Relaxed structures: MoSTe on Bi2Te3

In the stack, the two sheets are strained by up to about 3% to share a cell.

The stack (Bi8Mo7S7Te19), relaxed in r2SCAN+rVV10:
41
Lattice="8.8071 0 0 -4.4036 7.6272 0 0 0 28.7091" pbc="T T F"
Te 0 0 7.014
Te 4.403 0.001 7.015
Te -2.202 3.813 7.015
Te 2.203 3.813 7.015
Bi -0.001 2.542 8.723
Bi 4.403 2.542 8.72
Bi -2.202 6.357 8.722
Bi 2.203 6.355 8.723
Te 2.201 1.269 10.782
Te 6.608 1.271 10.781
Te 0 5.085 10.781
Te 4.401 5.087 10.782
Bi 4.403 -0.001 12.825
Bi 8.806 0 12.825
Bi -2.2 3.812 12.825
Bi 2.202 3.816 12.827
Te -0.009 2.549 14.543
Te 4.405 2.543 14.548
Te 2.199 6.347 14.545
Te -2.191 6.357 14.536
Te 4.084 0.89 18.336
Te 0.947 1.981 18.346
Te 6.6 3.077 18.332
Te 3.455 4.167 18.334
Te 0.307 5.254 18.329
Te 2.831 7.442 18.343
Te -2.843 6.345 18.356
Mo 5.971 1.261 20.24
Mo 2.83 2.35 20.242
Mo -0.319 3.44 20.237
Mo 5.341 4.524 20.243
Mo 2.196 5.619 20.236
Mo -0.947 6.705 20.242
Mo 0.309 0.172 20.252
S 4.087 0.894 21.717
S 0.941 1.992 21.72
S 6.602 3.075 21.717
S 3.452 4.167 21.717
S 0.312 5.254 21.715
S -2.836 6.341 21.722
S 2.822 7.434 21.719
